Relaxed surfaces of Mg2SnSe4 (Pnma)

Miller indices refer to the conventional cell with roughly a = 13.6 Å, b = 7.9 Å, c = 6.5 Å. A slab's termination, or an adsorbate's site, needn't be the most stable one. Unless it was free, the lattice is the bulk crystal's, which may come from another functional.

A (100) slab (8 Mg, 16 Se and 4 Sn atoms), relaxed in r2SCAN+rVV10:
28
Lattice="6.5173 0 0 0 7.88 0 0 0 27.4228" pbc="T T F"
Se 1.472 0.087 7.913
Se 1.472 3.853 7.913
Se 5.176 1.97 8.832
Mg 2.549 5.91 8.751
Sn 2.718 1.97 9.051
Se 5.024 5.91 9.373
Mg 6.499 0.158 10.212
Mg 6.499 3.782 10.212
Se 1.64 1.97 11.385
Se 1.461 5.91 11.399
Sn 3.955 5.91 11.706
Se 5.142 0.034 12.674
Se 5.142 3.906 12.674
Mg 3.37 1.97 13.436
Mg 0.112 5.91 13.987
Se 1.884 3.974 14.749
Se 1.884 7.846 14.749
Sn 0.696 1.97 15.717
Se 4.719 1.97 16.024
Se 4.898 5.91 16.037
Mg 3.241 4.098 17.211
Mg 3.241 7.722 17.211
Se 1.765 1.97 18.05
Sn 5.977 5.91 18.372
Se 1.917 5.91 18.591
Mg 5.808 1.97 18.672
Se 4.731 4.027 19.51
Se 4.731 7.793 19.51

A (121) slab (32 Mg, 64 Se and 16 Sn atoms), relaxed in r2SCAN+rVV10:
112
Lattice="15.0905 0 0 -5.6294 14.1529 0 0 0 27.9877" pbc="T T F"
Se 6.483 13.218 7.346
Se 6.096 3.89 7.501
Se 3.345 7.193 7.683
Se 2.934 11.146 7.82
Se -2.022 11.828 8.18
Se 0.228 4.784 8.292
Se -0.194 8.616 8.528
Mg 0.524 10.974 8.817
Se 2.823 1.855 8.912
Sn 4.894 5.584 8.865
Sn 4.573 12.777 8.859
Mg 7.828 11.777 9.002
Mg 4.304 9.224 9.086
Mg 0.168 2.267 9.248
Sn 13.041 4.903 9.21
Mg -2.464 9.436 9.213
Se 12.432 2.522 9.317
Mg 7.362 2.631 9.267
Se 9.528 9.635 9.323
Se 11.53 6.883 9.458
Mg 1.421 6.867 9.568
Sn -3.106 13.604 9.599
Se 9.406 13.721 9.621
Se 9.122 0.65 10.047
Se 6.344 7.421 9.998
Mg 8.867 6.921 10.241
Se 8.998 4.268 10.536
Se 5.786 11.125 10.472
Se 3.377 5.085 10.897
Se 0.554 12.145 11.127
Se 2.891 8.601 11.168
Se 5.897 1.935 11.328
Mg 10.843 2.3 11.527
Mg 3.267 2.474 11.514
Se 0.586 2.52 11.812
Se -2.506 9.751 11.824
Sn 10.048 9.846 11.806
Se -0.141 6.667 12.036
Se -2.796 13.791 12.141
Mg 4.764 7.017 12.204
Mg 7.663 0.022 12.252
Mg 12.273 7.075 12.281
Mg -5.509 14.107 12.321
Sn 2.065 10.575 12.447
Se 12.374 0.264 12.498
Sn 7.483 3.57 12.485
Se 9.597 7.491 12.685
Se 11.966 4.41 12.898
Sn -0.578 4.375 13.012
Mg 6.134 11.711 13.117
Se 8.868 11.651 13.054
Mg -1.307 11.775 13.126
Se 3.579 12.313 13.512
Se 6.128 9.036 13.618
Se 9.011 1.951 13.661
Se 6.353 5.446 13.657
Se 3.265 2.931 14.326
Se 0.293 13.59 14.33
Se 0.518 10 14.37
Se 3.067 6.723 14.476
Mg 0.513 7.324 14.87
Mg 7.954 7.261 14.862
Se -2.221 7.385 14.934
Sn 12.854 0.508 14.976
Se 0.31 0.472 15.09
Se -2.951 11.545 15.303
Sn 4.793 1.313 15.503
Se -0.098 4.619 15.489
Sn 4.581 8.461 15.541
Mg 4.613 4.86 15.736
Mg 12.155 4.928 15.667
Mg 9.464 11.96 15.706
Se 9.442 5.245 15.846
Mg 1.882 12.019 15.784
Se 6.787 12.369 15.951
Se 11.69 2.362 16.176
Sn -3.401 9.19 16.181
Se 9.152 9.285 16.163
Mg 9.009 2.409 16.474
Mg 1.433 2.583 16.461
Se 6.379 2.948 16.66
Se 3.755 10.435 16.82
Se 6.093 6.891 16.86
Se 3.269 13.951 17.09
Se 3.277 0.615 17.451
Se 0.861 7.911 17.516
Mg -2.22 12.115 17.747
Se 3.154 4.233 17.941
Se 0.302 11.615 17.99
Se 12.331 5.315 18.367
Sn 9.752 5.432 18.389
Mg 5.225 12.169 18.42
Se 10.207 12.152 18.53
Mg 4.914 2.252 18.72
Se -0.156 2.361 18.671
Mg 12.108 2.616 18.739
Se -2.882 9.401 18.664
Mg 9.11 9.6 18.775
Sn 8.696 14.133 18.777
Mg 2.342 9.812 18.901
Mg -1.181 7.258 18.986
Se 9.453 3.028 19.076
Sn 2.073 6.258 19.129
Sn 1.752 13.452 19.122
Mg 6.122 8.062 19.17
Se 6.841 10.419 19.46
Se 12.047 0.099 19.696
Se 8.669 7.208 19.808
Se 3.712 7.89 20.168
Se 3.301 11.842 20.305
Se 6.18 0.993 20.487
Se 0.164 5.818 20.642
